Relaxed point defects in Na2Pt3In (R-3m)

Each is one defect in a periodic cell, named by the atoms that it adds and removes. Nearby atoms may have rearranged, and its site needn't be the most stable one. Unless it was free, the lattice is the bulk crystal's, which may come from another functional.

One Pt vacancy (In8Na16Pt23), relaxed in r2SCAN:
47
Lattice="-5.4685 3.1573 8.7807 -5.4685 -3.1573 -8.7807 0 0 26.342" pbc="T T T"
Pt -6.832 -2.363 -6.575
Pt -6.827 -0.801 -2.182
In -10.934 0 0.011
In -5.471 0 0.011
Na -2.734 -1.532 0.658
Pt -5.469 -1.579 2.195
Pt -9.568 0.779 2.249
Pt -6.837 0.779 2.249
Pt -4.105 0.794 2.206
Na -2.734 -1.568 3.748
In -8.203 1.556 4.45
Na -5.465 0.002 5.042
Na -0.003 0.002 5.042
Pt -4.11 -2.356 6.572
Pt -2.734 0 6.586
Pt -4.11 2.356 6.599
Na -5.465 -0.002 8.129
Na -0.003 -0.002 8.129
In -8.203 -1.556 8.721
Na -2.734 1.568 9.423
Pt -9.568 -0.779 10.922
Pt -6.837 -0.779 10.922
Pt -4.105 -0.794 10.965
Pt -5.469 1.579 10.976
Na -2.734 1.532 12.513
In -10.934 0 13.16
In -5.471 0 13.16
Na -8.203 -1.539 13.769
Pt -5.469 -1.579 15.366
Pt -4.064 0.673 15.396
Pt -1.404 0.673 15.396
Pt -6.827 0.801 15.353
Na -8.203 -1.54 16.937
In -8.203 1.574 17.554
Na -5.458 0.003 18.208
Na -0.011 0.003 18.208
Pt -6.832 2.363 19.746
Pt -8.203 0 19.757
Pt -2.734 0 19.757
Na -5.458 -0.003 21.305
Na -0.011 -0.003 21.305
In -8.203 -1.574 21.959
Na -8.203 1.54 22.576
Pt -4.064 -0.673 24.117
Pt -1.404 -0.673 24.117
Pt -5.469 1.579 24.147
Na -8.203 1.539 25.744
